Relaxed structures: Fm-3m Pt(110) on Fm-3m Fe3Al(110)

2 cells of Pt(110) on 1 of Fe3Al(110), with [001] along [1-10]; the film is strained by +3.4% and +3.4% in the plane and −2.9% along its normal. The learned potential PET-MAD placed the film on the substrate, for up to three pairs of terminations. DFT then relaxed up to 6 Å on each side of the interface, with the rest of the substrate held and the rest of the film rigid, and the same atoms of each slab alone.

The interface (Al6Fe18Pt18), relaxed in r2SCAN+rVV10:
42
Lattice="4.0691 0 0 0 5.7546 0 0 0 35.84" pbc="T T F"
Al 2.035 0 6.56
Fe 0 1.439 6.56
Fe 2.035 2.877 6.56
Fe 0 4.316 6.56
Fe 0 0 8.594
Fe 2.035 1.439 8.594
Al 0 2.877 8.594
Fe 2.035 4.316 8.594
Al 2.035 0 10.629
Fe 0 1.439 10.629
Fe 2.035 2.877 10.629
Fe 0 4.316 10.629
Fe 2.024 1.454 12.615
Fe 2.024 4.299 12.616
Al 4.058 2.877 12.743
Fe 4.06 5.754 12.7
Fe 2.018 2.876 14.62
Al 2.022 5.754 14.562
Fe 4.057 1.47 14.88
Fe 4.057 4.283 14.88
Fe 2.047 1.443 16.565
Fe 2.047 4.308 16.564
Fe 0.023 5.753 16.803
Al 0.014 2.876 17.209
Pt 2.052 5.751 18.616
Pt 2.048 2.874 18.656
Pt 0.014 1.414 19.917
Pt 0.014 4.332 19.917
Pt 2.045 2.869 21.314
Pt 2.045 5.746 21.302
Pt 0.009 1.428 22.626
Pt 0.009 4.304 22.626
Pt 2.043 2.865 23.993
Pt 2.043 5.742 23.993
Pt 0.01 1.426 25.317
Pt 0.01 4.303 25.317
Pt 2.047 2.865 26.628
Pt 2.047 5.742 26.628
Pt 0.018 1.425 28.152
Pt 0.018 4.302 28.152
Pt 2.054 2.861 29.213
Pt 2.054 5.739 29.213

The strained slab of Fm-3m Pt(110) alone (Pt18), relaxed in r2SCAN+rVV10:
18
Lattice="4.0691 0 0 0 5.7546 0 0 0 24" pbc="T T F"
Pt 2.059 0.484 6.803
Pt 2.059 3.361 6.803
Pt 0.024 1.838 7.812
Pt 0.024 4.716 7.812
Pt 2.058 0.016 9.369
Pt 2.058 2.894 9.368
Pt 0.023 1.412 10.601
Pt 0.023 4.29 10.602
Pt 2.056 2.861 11.998
Pt 2.056 5.738 11.998
Pt 0.022 1.422 13.322
Pt 0.022 4.3 13.322
Pt 2.059 2.861 14.633
Pt 2.059 5.739 14.633
Pt 0.03 1.421 16.157
Pt 0.03 4.298 16.157
Pt 2.067 2.858 17.218
Pt 2.067 5.735 17.218
